Relaxed crystal structures

Cu2MgHfSe4 (P-3m1), relaxed in r2SCAN:
{"group": "P-3m1", "cell": {"a": 3.855, "c": 12.92}, "sites": [["Hf", "1a", 0, 0, 0], ["Mg", "1b", 0, 0, 0.5], ["Cu", "2d", "1/3", "2/3", 0.305], ["Se", "2d", "1/3", "2/3", 0.1182], ["Se", "2d", "1/3", "2/3", 0.6255]]}

Cu2MgThSe4 (P-3m1), relaxed in r2SCAN:
{"group": "P-3m1", "cell": {"a": 4.106, "c": 12.773}, "sites": [["Th", "1a", 0, 0, 0], ["Mg", "1b", 0, 0, 0.5], ["Cu", "2d", "1/3", "2/3", 0.3278], ["Se", "2d", "1/3", "2/3", 0.1316], ["Se", "2d", "1/3", "2/3", 0.6236]]}

Cu2MgThSe4 (Pm), relaxed in r2SCAN:
{"group": "Pm", "cell": {"a": 6.977, "b": 4.109, "c": 6.472, "beta": 88.79}, "sites": [["Th", "1a", 0, 0, 0], ["Mg", "1b", 0.5108, 0.5, 0.0594], ["Se", "1a", 0.3436, 0, 0.2367], ["Se", "1b", 0.8341, 0.5, 0.2619], ["Cu", "1a", 0.3281, 0, 0.6068], ["Cu", "1b", 0.8306, 0.5, 0.6404], ["Se", "1b", 0.1729, 0.5, 0.7278], ["Se", "1a", 0.6547, 0, 0.7529]]}

Cu2MgHfSe4 (Pm), relaxed in r2SCAN:
{"group": "Pm", "cell": {"a": 6.827, "b": 3.89, "c": 6.297, "beta": 89.82}, "sites": [["Hf", "1a", 0, 0, 0], ["Mg", "1b", 0.5105, 0.5, 0.0583], ["Se", "1a", 0.3222, 0, 0.2376], ["Se", "1b", 0.8514, 0.5, 0.2458], ["Cu", "1a", 0.3318, 0, 0.6116], ["Cu", "1b", 0.8436, 0.5, 0.6311], ["Se", "1b", 0.1712, 0.5, 0.7577], ["Se", "1a", 0.6667, 0, 0.7633]]}
